Relaxed surfaces of MnFeSn4 (I422)

Miller indices refer to the conventional cell with roughly a = 6.7 Å, c = 5.4 Å. A slab's termination, or an adsorbate's site, needn't be the most stable one. Unless it was free, the lattice is the bulk crystal's, which may come from another functional.

A (110) slab (4 Fe, 4 Mn and 16 Sn atoms, net moment 0.9 μB), relaxed in r2SCAN with the first 12 atoms held:
24
Lattice="5.4057 0 0 2.7028 4.7221 0 0 0 31.5563" pbc="T T F"
Sn 4.054 0.846 11.841
Sn 4.054 3.876 11.841
Sn 1.351 2.361 13.37
Fe 0 0 14.192
Mn 2.703 0 14.192
Sn 4.054 2.361 15.014
Sn 1.351 0.846 16.543
Sn 6.757 3.876 16.543
Sn 4.054 2.361 18.071
Mn 0 0 18.893
Fe 2.703 0 18.893
Sn 1.351 2.361 19.715
Sn 1.379 0.79 7.077
Sn 6.73 3.932 7.077
Sn 4.054 2.361 8.608
Mn 0 0 9.487
Fe 2.703 0 9.508
Sn 1.351 2.361 10.216
Sn 4.06 0.866 21.209
Sn 4.049 3.856 21.209
Sn 1.351 2.361 22.991
Fe 0 0 23.479
Mn 2.703 0 23.552
Sn 4.054 2.361 24.462

A (110) slab (8 Fe, 8 Mn and 32 Sn atoms, net moment 0.1 μB), relaxed in r2SCAN with the first 28 atoms held:
48
Lattice="5.4409 0 0 0.0703 9.383 0 0 0 33.0852" pbc="T T F"
Sn 0.063 1.593 11.841
Sn 2.693 3.098 11.841
Sn 2.819 6.285 11.841
Sn 5.448 7.79 11.841
Sn 2.72 0 13.37
Sn 0.035 4.692 13.37
Fe 0 0 14.192
Mn 4.098 2.346 14.192
Fe 2.756 4.692 14.192
Mn 1.413 7.037 14.192
Sn 1.378 2.346 15.014
Sn 4.133 7.037 15.014
Sn 4.035 0.753 16.543
Sn 4.161 3.939 16.543
Sn 1.35 5.444 16.543
Sn 1.476 8.631 16.543
Sn 1.378 2.346 18.071
Sn 4.133 7.037 18.071
Mn 0 0 18.893
Fe 4.098 2.346 18.893
Mn 2.756 4.692 18.893
Fe 1.413 7.037 18.893
Sn 2.72 0 19.715
Sn 0.035 4.692 19.715
Sn 0.063 1.593 21.244
Sn 2.693 3.098 21.244
Sn 2.819 6.285 21.244
Sn 5.448 7.79 21.244
Sn 3.989 3.763 7.14
Sn 1.522 5.62 7.14
Sn 1.428 2.38 8.482
Sn 4.084 7.003 8.482
Mn 0 0 9.459
Fe 4.085 2.39 9.525
Fe 1.426 6.993 9.525
Mn 2.756 4.692 9.579
Sn 2.72 0 10.037
Sn 0.035 4.692 10.138
Sn 2.72 0 22.917
Sn 0.035 4.692 23.045
Fe 2.756 4.692 23.525
Fe 0 0 23.559
Mn 4.1 2.33 23.579
Mn 1.411 7.053 23.579
Sn 1.41 2.347 24.586
Sn 4.101 7.036 24.586
Sn 4.166 0.78 25.964
Sn 1.345 8.603 25.964

A (101) slab (6 Fe, 6 Mn and 24 Sn atoms), relaxed in r2SCAN with the first 12 atoms held:
36
Lattice="5.4409 0 0 2.6853 10.5081 0 0 0 25.5272" pbc="T T F"
Sn 2.693 4.927 11.338
Sn 4.035 10.181 11.338
Fe 2.756 2.112 11.714
Fe 4.098 7.366 11.714
Sn 5.476 2.847 12.081
Sn 6.819 8.101 12.081
Sn 4.133 0.329 13.446
Sn 5.476 5.584 13.446
Mn 1.413 1.065 13.813
Mn 2.756 6.319 13.813
Sn 2.819 3.504 14.189
Sn 4.161 8.758 14.189
Sn 4.494 1.662 7.195
Sn 5.836 6.916 7.195
Sn 2.778 4.79 7.624
Sn 4.121 10.044 7.624
Fe 5.376 4.227 7.697
Fe 6.719 9.481 7.697
Sn 1.457 2.416 9.134
Sn 2.799 7.67 9.134
Mn 4.102 3.178 9.674
Mn 5.445 8.432 9.674
Sn 4.157 0.366 10.019
Sn 5.5 5.62 10.019
Sn 5.454 2.819 15.486
Sn 6.797 8.073 15.486
Fe 0.055 0.016 15.845
Fe 1.397 5.27 15.845
Sn 2.708 0.782 16.384
Sn 4.051 6.036 16.384
Sn 2.75 3.611 17.814
Sn 4.093 8.865 17.814
Mn 5.551 4.182 17.918
Mn 6.894 9.436 17.918
Sn 5.197 1.467 18.293
Sn 6.54 6.721 18.293

A (112) slab (6 Fe, 6 Mn and 24 Sn atoms), relaxed in r2SCAN:
36
Lattice="5.4409 0 0 0 9.4026 0 0 0 27.5138" pbc="T T F"
Sn 1.247 2.435 7.05
Sn 2.715 5.294 7.746
Sn 2.664 8.733 7.822
Mn 5.368 0.033 7.975
Fe 5.381 4.659 8.108
Sn 3.957 2.376 8.517
Sn 0.009 7.046 9.31
Sn 1.388 0.825 10.217
Sn 1.398 3.883 10.223
Mn 4.078 4.716 10.296
Fe 4.073 9.394 10.293
Sn 2.653 7.07 10.872
Sn 4.133 2.343 11.804
Fe 2.732 4.696 12.608
Sn 0.024 5.528 12.591
Sn 0.032 8.558 12.568
Mn 2.755 9.397 12.602
Sn 1.342 2.336 13.388
Sn 2.827 7.038 14.126
Sn 4.145 0.826 14.922
Sn 4.137 3.855 14.944
Mn 1.413 4.696 14.91
Fe 1.436 9.397 14.905
Sn 0.037 7.045 15.707
Sn 1.516 2.369 16.64
Mn 0.09 0.015 17.218
Fe 0.095 4.693 17.217
Sn 2.782 5.529 17.292
Sn 2.77 8.581 17.289
Sn 4.159 2.345 18.201
Sn 0.208 7.076 18.999
Fe 4.226 9.36 19.406
Mn 4.24 4.734 19.536
Sn 1.503 4.066 19.699
Sn 1.454 0.568 19.774
Sn 2.925 7.133 20.485

A (312) slab (8 Fe, 8 Mn and 32 Sn atoms, net moment 0.1 μB), relaxed in r2SCAN with the first 18 atoms held:
48
Lattice="5.4409 0 0 -0.0703 13.2835 0 0 0 27.5634" pbc="T T F"
Sn -0.035 9.388 11.541
Sn 2.748 7.18 11.589
Fe 0 3.328 12.121
Mn 2.685 9.97 12.121
Sn 2.72 3.909 12.702
Sn 5.378 6.117 12.654
Sn 1.378 1.089 13.201
Sn 4.091 12.165 13.249
Mn 4.098 1.671 13.782
Fe 1.343 8.313 13.782
Sn 1.28 11.102 14.314
Sn 4.063 8.894 14.362
Sn 0.063 3.866 14.909
Sn 2.72 6.074 14.862
Fe 2.756 0.014 15.442
Mn 0 6.656 15.442
Sn 0.035 0.595 16.023
Sn 2.693 2.803 15.975
Fe 1.348 1.762 7.416
Sn 4.144 2.168 7.438
Sn 1.672 4.387 7.724
Sn 5.272 10.574 8.192
Sn 2.624 12.776 8.192
Mn 5.422 0.038 8.863
Fe 2.602 6.573 8.995
Sn 5.395 7.215 9.212
Sn 2.603 9.364 9.233
Sn 4.13 4.391 9.75
Sn 1.388 2.207 10.033
Mn 1.337 4.967 10.537
Fe 4.009 11.623 10.473
Sn 4.01 1.181 10.984
Sn 1.297 12.126 10.956
Sn 1.439 8.826 16.575
Sn 4.064 11.139 16.61
Fe 4.076 5.022 17.025
Mn 1.355 11.651 17.079
Sn 4.052 7.788 17.556
Sn 1.299 5.646 17.848
Sn 0.032 2.84 18.228
Sn 2.802 0.536 18.328
Fe 0.018 9.962 18.649
Mn 2.79 3.329 18.675
Sn 2.688 10.554 19.39
Sn 0.062 12.541 19.512
Sn 3.814 5.593 19.8
Sn 1.318 7.867 20.127
Mn 4.084 8.272 20.291
